Relaxed structures: R-3c Al2O3(01-12) on I41/amd NbBO4(110)

2 cells of Al2O3(01-12) on 2 of NbBO4(110), with [01-1-1] along [1-1-1]; the film is strained by +3.3% and −4.0% in the plane and +0.5% along its normal. The learned potential PET-MAD placed the film on the substrate, for up to three pairs of terminations. DFT then relaxed up to 6 Å on each side of the interface, with the rest of the substrate held and the rest of the film rigid, and the same atoms of each slab alone.

The interface (40 Al, 16 B, 16 Nb and 124 O atoms), relaxed in r2SCAN+rVV10:
196
Lattice="5.1801 0 0 0.6216 9.3035 0 0 0 48" pbc="T T F"
O 3.9 1.044 6.582
O 4.199 3.604 6.572
O 1.621 5.696 6.582
O 1.92 8.256 6.572
B 4.041 2.324 7.326
B 1.762 6.976 7.326
Nb 2.589 0.001 7.55
Nb 5.49 4.652 7.55
O 2.803 2.059 8.188
O 5.266 2.601 8.205
O 0.524 6.711 8.188
O 2.986 7.253 8.205
O 1.191 0.373 8.905
O 1.706 4.284 8.912
O 4.091 5.024 8.905
O 4.607 8.935 8.912
B 5.18 0.001 9.698
Nb 1.45 2.327 9.663
B 2.9 4.652 9.698
Nb 4.351 6.979 9.663
O 5.029 1.22 10.47
O 3.057 3.431 10.465
O 2.75 5.872 10.47
O 0.777 8.082 10.465
O 2.434 1.226 11.081
O 0.468 3.427 11.082
O 5.335 5.878 11.081
O 3.369 8.079 11.082
B 2.59 0 11.867
Nb 4.04 2.326 11.867
B 0.311 4.652 11.867
Nb 1.761 6.978 11.867
O 3.764 0.398 12.653
O 4.317 4.254 12.653
O 1.485 5.049 12.653
O 2.038 8.906 12.653
O 0.277 1.928 13.279
O 2.624 2.723 13.279
O 3.178 6.58 13.279
O 5.525 7.375 13.279
Nb 0 0 14.065
B 1.45 2.326 14.065
Nb 2.901 4.652 14.065
B 4.351 6.978 14.065
O 1.61 1.097 14.85
O 1.291 3.555 14.85
O 4.511 5.749 14.85
O 4.192 8.207 14.85
O 4.2 1.097 15.477
O 3.881 3.555 15.477
O 1.921 5.749 15.477
O 1.602 8.207 15.477
Nb 2.59 0 16.262
B 4.04 2.326 16.262
Nb 0.311 4.652 16.262
B 1.761 6.978 16.262
O 2.867 1.928 17.048
O 5.214 2.723 17.048
O 0.587 6.58 17.048
O 2.935 7.375 17.048
O 1.174 0.398 17.674
O 1.727 4.254 17.674
O 4.075 5.049 17.674
O 4.628 8.906 17.674
B 0 0 18.46
Nb 1.45 2.326 18.46
B 2.901 4.652 18.46
Nb 4.351 6.978 18.46
O 5.014 1.247 19.208
O 2.73 5.875 19.233
O 3.051 3.441 19.264
O 0.77 8.077 19.254
O 3.359 8.088 19.82
O 2.395 1.242 19.89
O 0.447 3.45 19.902
O 5.309 5.884 19.959
Nb 4.044 2.324 20.645
B 3.228 9.295 20.631
B 5.486 4.649 20.732
Nb 1.774 6.959 20.661
O 3.831 0.39 21.325
O 2.068 8.852 21.43
O 1.506 5.007 21.503
O 4.35 4.232 21.59
O 3.254 6.538 21.922
O 0.269 1.893 22.007
O 2.717 2.686 22.135
O 0.536 7.248 22.276
B 1.475 2.226 22.827
Nb 0.656 9.301 22.802
Nb 2.881 4.629 22.901
B 4.291 7.097 22.854
O 4.198 8.402 23.345
O 1.604 1.029 23.541
O 1.244 3.426 23.602
O 4.069 6.033 23.83
O 5.105 0.092 25.029
O 3.08 4.197 25.008
Al 1.282 3.441 25.417
O 0.563 5.011 25.451
O 3.147 8.76 25.54
Al 4.078 5.682 25.612
Al 3.565 0.848 25.706
Al 1.507 8.09 25.865
O 2.223 2.006 26.214
O 4.837 2.414 26.199
O 2.541 6.583 26.355
O 5.17 7.146 26.394
Al 0.735 1.204 27.114
Al 3.471 3.366 27.078
Al 1.06 5.675 27.065
Al 3.734 8.016 27.107
O 4.007 0.35 27.459
O 1.771 4.062 27.46
O 4.316 4.941 27.456
O 1.89 8.81 27.549
O 0.676 1.812 28.803
O 3.329 2.639 28.787
O 0.975 6.405 28.8
O 3.605 7.312 28.8
Al 4.305 5.662 29.138
Al 3.982 1.011 29.172
Al 1.591 3.381 29.154
Al 1.85 7.998 29.18
O 2.471 0.165 29.892
O 5.333 4.267 29.877
O 2.791 4.811 29.89
O 5.629 8.925 29.892
Al 1.06 1.078 30.6
Al 3.815 3.407 30.597
Al 1.371 5.73 30.6
Al 4.126 8.059 30.597
O 1.951 2.666 30.945
O 2.262 7.318 30.945
O 4.487 1.767 30.957
O 4.798 6.419 30.957
O 0.932 0.341 32.299
O 3.776 4.095 32.305
O 1.243 4.993 32.299
O 4.087 8.747 32.305
Al 4.357 1.027 32.651
Al 1.918 3.352 32.657
Al 4.668 5.679 32.651
Al 2.228 8.003 32.657
O 2.942 1.938 33.367
O 0.398 2.488 33.373
O 3.253 6.59 33.367
O 0.709 7.14 33.373
Al 1.426 1.081 34.088
Al 4.163 3.404 34.091
Al 1.737 5.733 34.088
Al 4.474 8.055 34.091
O 4.743 0.34 34.437
O 2.41 4.093 34.448
O 5.054 4.992 34.437
O 2.72 8.745 34.448
O 1.387 1.77 35.796
O 4.034 2.667 35.79
O 1.698 6.421 35.796
O 4.345 7.319 35.79
Al 4.709 1.026 36.148
Al 2.28 3.353 36.142
Al 5.02 5.677 36.148
Al 2.59 8.005 36.142
O 3.19 0.162 36.864
O 0.865 4.264 36.858
O 3.501 4.814 36.864
O 1.175 8.916 36.858
Al 1.778 1.077 37.582
Al 4.528 3.408 37.572
Al 2.089 5.729 37.582
Al 4.839 8.06 37.572
O 5.212 1.776 37.957
O 2.669 2.657 37.955
O 5.523 6.428 37.957
O 2.979 7.309 37.955
O 1.667 0.328 39.244
O 4.523 4.101 39.246
O 1.977 4.979 39.244
O 4.834 8.753 39.246
Al 5.064 1.051 39.667
Al 2.639 3.329 39.697
Al 5.375 5.703 39.667
Al 2.95 7.981 39.697
O 3.654 1.944 40.429
O 3.965 6.596 40.429
O 1.13 2.485 40.491
O 1.441 7.137 40.491
Al 2.075 0.941 40.983
Al 4.879 3.544 40.993
Al 2.385 5.593 40.983
Al 5.19 8.195 40.993
O 0.372 0.32 41.369
O 3.239 4.129 41.431
O 0.682 4.972 41.369
O 3.55 8.781 41.431

The strained slab of R-3c Al2O3(01-12) alone (40 Al and 60 O atoms), relaxed in r2SCAN+rVV10:
100
Lattice="5.1801 0 0 0.6216 9.3035 0 0 0 30.24" pbc="T T F"
O 0.106 0.305 7.067
O 2.97 4.116 7.127
O 0.417 4.957 7.067
O 3.281 8.768 7.127
Al 3.644 0.892 7.502
Al 1.264 3.491 7.511
Al 3.955 5.544 7.502
Al 1.575 8.142 7.511
O 2.214 1.95 8.011
O 2.525 6.602 8.011
O 4.866 2.489 8.069
O 5.177 7.141 8.069
Al 0.701 1.103 8.796
Al 3.454 3.385 8.825
Al 1.011 5.754 8.796
Al 3.765 8.037 8.825
O 3.996 0.333 9.248
O 1.669 4.104 9.25
O 4.306 4.985 9.248
O 1.98 8.756 9.25
O 0.672 1.775 10.536
O 3.309 2.658 10.532
O 0.982 6.427 10.535
O 3.62 7.31 10.532
Al 3.992 1.026 10.924
Al 1.563 3.357 10.915
Al 4.303 5.678 10.924
Al 1.873 8.008 10.915
O 2.478 0.166 11.641
O 5.329 4.271 11.635
O 2.789 4.817 11.641
O 5.64 8.922 11.635
Al 1.063 1.081 12.343
Al 3.817 3.411 12.34
Al 1.374 5.733 12.343
Al 4.128 8.063 12.34
O 4.49 1.77 12.7
O 1.954 2.67 12.689
O 4.801 6.422 12.7
O 2.265 7.322 12.689
O 0.935 0.345 14.042
O 3.778 4.099 14.048
O 1.245 4.997 14.042
O 4.089 8.751 14.048
Al 4.36 1.031 14.395
Al 1.92 3.355 14.4
Al 4.671 5.683 14.395
Al 2.231 8.007 14.4
O 2.945 1.942 15.11
O 0.401 2.492 15.116
O 3.256 6.594 15.11
O 0.712 7.144 15.116
Al 1.429 1.085 15.831
Al 4.165 3.407 15.834
Al 1.74 5.737 15.831
Al 4.476 8.059 15.834
O 4.746 0.344 16.18
O 2.412 4.096 16.191
O 5.056 4.996 16.18
O 2.723 8.748 16.191
O 1.39 1.773 17.539
O 4.037 2.671 17.533
O 1.701 6.425 17.539
O 4.348 7.323 17.533
Al 4.712 1.029 17.891
Al 2.282 3.357 17.886
Al 5.023 5.681 17.891
Al 2.593 8.008 17.886
O 3.193 0.166 18.607
O 0.867 4.268 18.601
O 3.503 4.818 18.607
O 1.178 8.919 18.601
Al 1.781 1.08 19.325
Al 4.53 3.412 19.315
Al 2.092 5.732 19.325
Al 4.841 8.063 19.315
O 5.215 1.78 19.701
O 2.671 2.66 19.698
O 5.526 6.431 19.701
O 2.982 7.312 19.698
O 1.669 0.331 20.987
O 4.526 4.105 20.99
O 1.98 4.983 20.987
O 4.837 8.757 20.99
Al 5.067 1.055 21.41
Al 2.641 3.333 21.441
Al 5.378 5.706 21.41
Al 2.952 7.985 21.441
O 3.657 1.947 22.172
O 1.133 2.489 22.235
O 3.968 6.599 22.172
O 1.444 7.14 22.235
Al 2.077 0.945 22.727
Al 4.881 3.547 22.736
Al 2.388 5.597 22.727
Al 5.192 8.199 22.736
O 0.374 0.324 23.113
O 0.685 4.975 23.113
O 3.242 4.133 23.175
O 3.553 8.784 23.175
